Relaxed surfaces of CaV2O6 (C2/m)

Miller indices refer to the conventional cell with roughly a = 10.1 Å, b = 3.6 Å, c = 7.1 Å, beta = 104.0°. A slab's termination, or an adsorbate's site, needn't be the most stable one. Unless it was free, the lattice is the bulk crystal's, which may come from another functional.

A (20-1) slab (4 Ca, 24 O and 8 V atoms), relaxed in r2SCAN:
36
Lattice="7.2729 0 0 1.8182 7.7192 0 0 0 24.5411" pbc="T T F"
O 7.28 5.589 7.54
O 3.621 5.608 7.552
V 3.633 5.171 9.064
V 7.268 5.172 9.056
O 3.649 3.462 9.18
O 7.256 3.461 9.183
O 1.813 5.376 9.642
O 5.453 5.405 9.621
Ca 1.815 2.404 10.035
Ca 5.452 2.353 10.038
O 3.628 6.698 10.35
O 7.27 6.728 10.318
O 3.613 0.917 10.427
O 7.285 0.918 10.44
V 1.816 6.988 10.784
V 5.452 6.992 10.778
O 1.829 3.179 12.166
O 5.435 3.16 12.163
O 1.801 6.769 12.397
O 5.464 6.783 12.395
V 1.814 2.955 13.78
V 5.449 2.953 13.781
O 1.804 1.305 14.118
O 5.462 1.31 14.138
O 3.631 3.219 14.24
O 7.27 3.241 14.215
Ca 1.811 7.55 14.529
Ca 5.447 7.577 14.524
O 5.445 4.547 14.931
O 1.814 4.562 14.926
O 3.637 6.482 15.384
O 7.257 6.481 15.386
V 3.631 4.771 15.507
V 7.265 4.771 15.499
O 3.627 4.346 17.021
O 7.267 4.333 17.01

A (20-1) slab with H2O added as an adsorbate (4 Ca, 2 H, 25 O and 8 V atoms), relaxed in r2SCAN with the first 10 atoms held:
39
Lattice="7.2729 0 0 1.8182 7.7192 0 0 0 24.5411" pbc="T T F"
O 3.637 5.669 6.349
O 7.267 5.67 6.349
V 3.634 5.163 7.839
V 7.269 5.163 7.839
O 3.635 3.449 7.878
O 7.271 3.449 7.879
O 1.815 5.355 8.426
O 5.452 5.353 8.432
Ca 1.817 2.346 8.714
Ca 5.452 2.35 8.719
O 3.631 0.878 9.135
O 7.269 0.875 9.078
O 3.63 6.648 9.175
O 7.269 6.653 9.168
V 1.812 6.987 9.577
V 5.45 6.964 9.559
O 1.746 3.128 10.843
O 5.523 3.11 10.841
O 5.457 6.793 11.179
O 1.805 6.939 11.208
V 1.825 2.958 12.461
V 5.444 2.972 12.458
O 3.639 3.382 12.782
O 1.937 1.337 12.864
O 5.335 1.351 12.887
O 7.265 3.191 12.943
Ca 5.46 7.49 13.3
Ca 7.265 0.081 13.428
O 5.469 4.616 13.587
O 1.799 4.512 13.657
V 7.274 4.74 14.212
V 3.628 4.781 14.176
O 7.316 6.443 14.202
O 3.586 6.485 14.156
O 7.3 1.319 15.49
H 7.265 2.283 15.64
O 7.229 4.166 15.701
O 3.676 4.252 15.664
H 7.345 0.918 16.362

A (20-1) slab with NH3 added as an adsorbate (4 Ca, 3 H, 1 N, 24 O and 8 V atoms), relaxed in r2SCAN with the first 10 atoms held:
40
Lattice="7.2729 0 0 1.8182 7.7192 0 0 0 24.5411" pbc="T T F"
O 3.637 5.669 6.349
O 7.267 5.67 6.349
V 3.634 5.163 7.839
V 7.269 5.163 7.839
O 3.635 3.449 7.878
O 7.271 3.449 7.879
O 1.815 5.355 8.426
O 5.452 5.353 8.432
Ca 1.817 2.346 8.714
Ca 5.452 2.35 8.719
O 3.632 0.877 9.111
O 7.269 0.877 9.076
O 3.63 6.651 9.169
O 7.269 6.652 9.168
V 1.812 6.987 9.57
V 5.449 6.969 9.55
O 1.775 3.107 10.853
O 5.493 3.103 10.851
O 5.451 6.819 11.173
O 1.811 6.93 11.2
V 1.82 2.99 12.478
V 5.447 2.995 12.475
O 3.635 3.388 12.814
O 1.898 1.376 12.931
O 5.369 1.383 12.938
O 7.269 3.269 12.915
Ca 5.453 7.549 13.279
Ca 7.266 0.029 13.429
O 5.46 4.617 13.615
O 1.805 4.578 13.653
V 3.631 4.8 14.201
V 7.271 4.783 14.219
O 3.627 6.508 14.189
O 7.272 6.489 14.192
N 7.266 1.07 15.719
O 3.654 4.26 15.687
O 7.248 4.255 15.717
H 7.237 2.085 15.809
H 0.822 0.764 16.217
H 6.48 0.712 16.253
